Relaxed structures from a DFT study of SiCl2 adsorbed on Si-terminated tetragonal MoSi2(112) precovered with 7.3 N per nm²

They can include metastable forms and reference structures, such as a clean host or a free molecule. Learned potentials proposed many of the starting structures, and made any amorphous part.

A slab (Cl2Mo24N9Si61), relaxed in rev-vdW-DF2 with the first 48 atoms held:
96
Lattice="12.8556 0 0 -3.222 9.6417 0 0 0 25" pbc="T T F"
Si 3.178 3.18 6
Si 9.606 3.18 6
Si -0.039 6.394 6
Si 6.389 6.394 6
Si 3.172 9.608 6
Si 9.6 9.608 6
Si 5.609 2.397 6.673
Si 12.036 2.397 6.673
Si 2.392 5.611 6.673
Si 8.82 5.611 6.673
Si -0.825 8.825 6.673
Si 5.603 8.825 6.673
Mo 1.581 1.583 7.321
Mo 8.009 1.583 7.321
Mo 4.793 4.797 7.321
Mo 11.22 4.797 7.321
Mo 1.576 8.011 7.321
Mo 8.004 8.011 7.321
Si 3.982 0.769 7.968
Si 10.41 0.769 7.968
Si 0.765 3.983 7.968
Si 7.193 3.983 7.968
Si 3.977 7.197 7.968
Si 10.404 7.197 7.968
Si 3.196 3.199 8.641
Si 9.624 3.199 8.641
Si -0.02 6.413 8.641
Si 6.407 6.413 8.641
Si 3.191 9.627 8.641
Si 9.619 9.627 8.641
Mo 5.597 2.385 9.289
Mo 12.024 2.385 9.289
Mo 2.38 5.599 9.289
Mo 8.808 5.599 9.289
Mo -0.836 8.813 9.289
Mo 5.591 8.813 9.289
Si 1.57 1.571 9.937
Si 7.997 1.571 9.937
Si 4.781 4.785 9.937
Si 11.209 4.785 9.937
Si 1.564 7.999 9.937
Si 7.992 7.999 9.937
Si 4 0.787 10.609
Si 10.428 0.787 10.609
Si 0.784 4.001 10.609
Si 7.212 4.001 10.609
Si 3.995 7.215 10.609
Si 10.423 7.215 10.609
Mo 3.169 3.184 11.196
Mo 6.397 6.399 11.226
Mo 9.637 9.616 11.239
Mo 6.437 0.005 11.339
Mo 9.611 3.214 11.285
Mo -0.003 6.415 11.345
Si 5.556 2.393 11.894
Si 12.02 2.412 11.898
Si 2.4 5.607 11.9
Si -0.813 8.825 11.928
Si 5.638 8.776 11.949
Si 8.787 5.598 11.959
Si 4.773 4.829 12.373
Si 8.202 1.543 12.457
Si 1.637 1.596 12.522
Si 8.071 8.047 12.47
Si 11.235 4.839 12.662
Si 1.639 8.124 12.712
Mo 10.552 0.712 13.143
Mo 3.934 0.81 13.223
Mo 0.782 3.939 13.209
Mo 7.044 4.017 13.242
Mo 4.031 7.203 13.225
Mo 10.395 7.259 13.198
Si 9.616 9.604 13.835
Si 0.248 6.356 13.964
N 7.798 2.071 14.148
Si 6.016 6.076 14.054
Si 6.772 0.592 14.336
Si -0.694 2.339 14.409
Si 9.201 3.127 14.474
Si 2.413 2.553 14.648
Si 5.222 3.056 14.638
Si 6.123 8.653 14.583
Si -0.88 8.951 14.636
Si 3.069 5.402 14.675
Si 8.634 6.28 14.724
N 1.353 5.345 14.801
N -0.933 7.23 14.816
N 5.285 1.317 14.855
N 10.541 2.239 14.92
N 4.404 8.832 14.866
N 8.489 4.582 14.967
N 7.023 7.094 15.049
N 3.677 3.769 15.064
Si 1.926 0.93 16.314
Cl 0.101 0.888 17.358
Cl 3.403 0.905 17.772

A slab (Cl2Mo24N9Si61), relaxed in rev-vdW-DF2 with the first 48 atoms held:
96
Lattice="12.8556 0 0 -3.222 9.6417 0 0 0 25" pbc="T T F"
Si 3.178 3.18 6
Si 9.606 3.18 6
Si -0.039 6.394 6
Si 6.389 6.394 6
Si 3.172 9.608 6
Si 9.6 9.608 6
Si 5.609 2.397 6.673
Si 12.036 2.397 6.673
Si 2.392 5.611 6.673
Si 8.82 5.611 6.673
Si -0.825 8.825 6.673
Si 5.603 8.825 6.673
Mo 1.581 1.583 7.321
Mo 8.009 1.583 7.321
Mo 4.793 4.797 7.321
Mo 11.22 4.797 7.321
Mo 1.576 8.011 7.321
Mo 8.004 8.011 7.321
Si 3.982 0.769 7.968
Si 10.41 0.769 7.968
Si 0.765 3.983 7.968
Si 7.193 3.983 7.968
Si 3.977 7.197 7.968
Si 10.404 7.197 7.968
Si 3.196 3.199 8.641
Si 9.624 3.199 8.641
Si -0.02 6.413 8.641
Si 6.407 6.413 8.641
Si 3.191 9.627 8.641
Si 9.619 9.627 8.641
Mo 5.597 2.385 9.289
Mo 12.024 2.385 9.289
Mo 2.38 5.599 9.289
Mo 8.808 5.599 9.289
Mo -0.836 8.813 9.289
Mo 5.591 8.813 9.289
Si 1.57 1.571 9.937
Si 7.997 1.571 9.937
Si 4.781 4.785 9.937
Si 11.209 4.785 9.937
Si 1.564 7.999 9.937
Si 7.992 7.999 9.937
Si 4 0.787 10.609
Si 10.428 0.787 10.609
Si 0.784 4.001 10.609
Si 7.212 4.001 10.609
Si 3.995 7.215 10.609
Si 10.423 7.215 10.609
Mo 3.159 3.201 11.246
Mo 6.405 6.398 11.225
Mo 9.634 9.606 11.212
Mo 9.607 3.205 11.343
Mo 0.001 6.403 11.35
Mo 3.195 9.623 11.27
Si 5.577 2.361 11.94
Si 12.016 2.412 11.929
Si 2.414 5.647 11.892
Si -0.785 8.826 11.928
Si 8.8 5.595 11.954
Si 5.619 8.787 11.976
Si 1.57 1.561 12.436
Si 4.794 4.842 12.386
Si 8.054 8.016 12.414
Si 8.136 1.514 12.473
Si 11.234 4.829 12.698
Si 1.712 8.149 12.785
Mo 10.566 0.724 13.145
Mo 3.925 0.847 13.212
Mo 0.78 3.933 13.204
Mo 7.073 4 13.237
Mo 4.069 7.205 13.233
Mo -2.424 7.261 13.195
Si 9.482 9.432 13.762
Si 0.253 6.429 13.955
Si 2.722 2.78 14.149
Si 6.05 6.056 14.077
N 7.861 2.071 14.185
Si 9.323 3.145 14.331
Si -0.555 2.272 14.642
Si 5.231 2.989 14.596
Si 6.173 8.626 14.585
Si 6.903 0.678 14.712
N 1.341 5.343 14.742
Si 3.076 5.482 14.728
Si 8.689 6.268 14.725
Si -0.875 9.059 14.664
N -0.906 7.324 14.835
N 10.597 2.2 14.9
N 8.556 4.567 14.914
N 5.364 1.298 15.035
N 4.49 8.862 14.995
N 3.746 3.865 15.088
N 7.082 7.071 15.053
Si 0.794 0.747 16.069
Cl 9.156 9.158 17.175
Cl 1.926 1.883 17.401

A slab (Cl2Mo24N9Si61), relaxed in rev-vdW-DF2 with the first 48 atoms held:
96
Lattice="12.8556 0 0 -3.222 9.6417 0 0 0 25" pbc="T T F"
Si 3.178 3.18 6
Si 9.606 3.18 6
Si -0.039 6.394 6
Si 6.389 6.394 6
Si 3.172 9.608 6
Si 9.6 9.608 6
Si 5.609 2.397 6.673
Si 12.036 2.397 6.673
Si 2.392 5.611 6.673
Si 8.82 5.611 6.673
Si -0.825 8.825 6.673
Si 5.603 8.825 6.673
Mo 1.581 1.583 7.321
Mo 8.009 1.583 7.321
Mo 4.793 4.797 7.321
Mo 11.22 4.797 7.321
Mo 1.576 8.011 7.321
Mo 8.004 8.011 7.321
Si 3.982 0.769 7.968
Si 10.41 0.769 7.968
Si 0.765 3.983 7.968
Si 7.193 3.983 7.968
Si 3.977 7.197 7.968
Si 10.404 7.197 7.968
Si 3.196 3.199 8.641
Si 9.624 3.199 8.641
Si -0.02 6.413 8.641
Si 6.407 6.413 8.641
Si 3.191 9.627 8.641
Si 9.619 9.627 8.641
Mo 5.597 2.385 9.289
Mo 12.024 2.385 9.289
Mo 2.38 5.599 9.289
Mo 8.808 5.599 9.289
Mo -0.836 8.813 9.289
Mo 5.591 8.813 9.289
Si 1.57 1.571 9.937
Si 7.997 1.571 9.937
Si 4.781 4.785 9.937
Si 11.209 4.785 9.937
Si 1.564 7.999 9.937
Si 7.992 7.999 9.937
Si 4 0.787 10.609
Si 10.428 0.787 10.609
Si 0.784 4.001 10.609
Si 7.212 4.001 10.609
Si 3.995 7.215 10.609
Si 10.423 7.215 10.609
Mo 3.174 3.181 11.171
Mo 9.59 3.223 11.323
Mo -0.004 6.393 11.336
Mo 6.413 6.416 11.258
Mo 3.201 9.61 11.341
Mo 9.613 9.615 11.252
Si 5.557 2.383 11.918
Si 12.029 2.408 11.923
Si 2.4 5.559 11.913
Si 8.81 5.681 11.855
Si -0.801 8.809 11.923
Si 5.618 8.827 11.922
Si 4.78 4.81 12.363
Si 1.673 1.633 12.495
Si 8.053 8.093 12.522
Si 8.062 1.656 12.72
Si -1.54 4.851 12.667
Si 1.619 8.077 12.712
Mo 3.963 0.774 13.17
Mo 10.472 0.831 13.236
Mo 0.788 3.9 13.242
Mo 7.07 4.078 13.193
Mo 4.025 7.163 13.197
Mo -2.401 7.258 13.221
Si -2.99 9.511 13.781
Si 9.49 3.697 13.901
Si 6.533 0.165 14.007
Si 0.353 6.274 14.021
Si 5.997 6.074 14.087
Si 5.33 2.881 14.527
Si -0.825 2.49 14.649
Si 3.168 5.272 14.625
Si 6.068 8.735 14.647
Si 2.496 2.46 14.656
N 8.462 4.84 14.664
Si -0.71 8.883 14.707
N 12.091 0.76 14.777
N 5.427 1.181 14.838
N 10.308 2.505 14.757
Si 8.618 6.564 14.814
N -0.86 7.157 14.807
N 4.334 8.66 14.797
N 1.476 5.312 14.882
N 3.799 3.663 15.005
N 6.954 7.186 15.063
Si 2.127 0.87 16.418
Cl 3.801 0.837 17.645
Cl 0.516 0.979 17.732

A slab (Cl2Mo24N9Si61), relaxed in rev-vdW-DF2 with the first 48 atoms held:
96
Lattice="12.8556 0 0 -3.222 9.6417 0 0 0 25" pbc="T T F"
Si 3.178 3.18 6
Si 9.606 3.18 6
Si -0.039 6.394 6
Si 6.389 6.394 6
Si 3.172 9.608 6
Si 9.6 9.608 6
Si 5.609 2.397 6.673
Si 12.036 2.397 6.673
Si 2.392 5.611 6.673
Si 8.82 5.611 6.673
Si -0.825 8.825 6.673
Si 5.603 8.825 6.673
Mo 1.581 1.583 7.321
Mo 8.009 1.583 7.321
Mo 4.793 4.797 7.321
Mo 11.22 4.797 7.321
Mo 1.576 8.011 7.321
Mo 8.004 8.011 7.321
Si 3.982 0.769 7.968
Si 10.41 0.769 7.968
Si 0.765 3.983 7.968
Si 7.193 3.983 7.968
Si 3.977 7.197 7.968
Si 10.404 7.197 7.968
Si 3.196 3.199 8.641
Si 9.624 3.199 8.641
Si -0.02 6.413 8.641
Si 6.407 6.413 8.641
Si 3.191 9.627 8.641
Si 9.619 9.627 8.641
Mo 5.597 2.385 9.289
Mo 12.024 2.385 9.289
Mo 2.38 5.599 9.289
Mo 8.808 5.599 9.289
Mo -0.836 8.813 9.289
Mo 5.591 8.813 9.289
Si 1.57 1.571 9.937
Si 7.997 1.571 9.937
Si 4.781 4.785 9.937
Si 11.209 4.785 9.937
Si 1.564 7.999 9.937
Si 7.992 7.999 9.937
Si 4 0.787 10.609
Si 10.428 0.787 10.609
Si 0.784 4.001 10.609
Si 7.212 4.001 10.609
Si 3.995 7.215 10.609
Si 10.423 7.215 10.609
Mo 3.181 3.162 11.243
Mo -0.022 6.412 11.249
Mo 9.601 9.614 11.222
Mo 6.409 6.409 11.264
Mo 9.611 3.233 11.351
Mo 3.195 9.63 11.381
Si 12.031 2.439 11.935
Si 8.848 5.653 11.892
Si -0.837 8.791 11.934
Si 5.592 2.371 11.956
Si 2.354 5.56 11.963
Si 5.602 8.825 11.962
Si 1.549 1.553 12.439
Si 4.792 4.801 12.369
Si 1.591 7.998 12.37
Si 8.045 8.05 12.473
Si 8.053 1.633 12.721
Si -1.527 4.918 12.727
Mo 3.965 0.726 13.216
Mo 10.482 0.801 13.193
Mo 0.84 3.927 13.198
Mo 7.119 4.056 13.203
Mo 3.969 7.17 13.224
Mo -2.418 7.313 13.25
Si 9.473 9.55 13.759
Si 9.57 3.531 13.986
Si 6.022 6.093 14.006
Si 2.797 2.724 14.089
N 1.854 8.177 14.146
Si 3.148 9.559 14.267
Si 3.055 5.266 14.615
Si -0.637 2.401 14.688
Si 5.46 2.91 14.654
N 8.56 4.709 14.747
Si 0.685 6.936 14.716
Si 6.172 8.754 14.686
Si -1.063 9.298 14.727
N 10.48 2.359 14.831
Si 8.66 6.445 14.783
N 5.414 1.207 14.915
N 4.469 8.656 14.914
N 3.885 3.716 15.047
N 7.005 7.151 15.004
N -0.851 7.569 14.967
N 1.387 5.45 15.061
Si 0.642 0.958 16.184
Cl 9.068 9.233 17.212
Cl 1.714 2.063 17.585
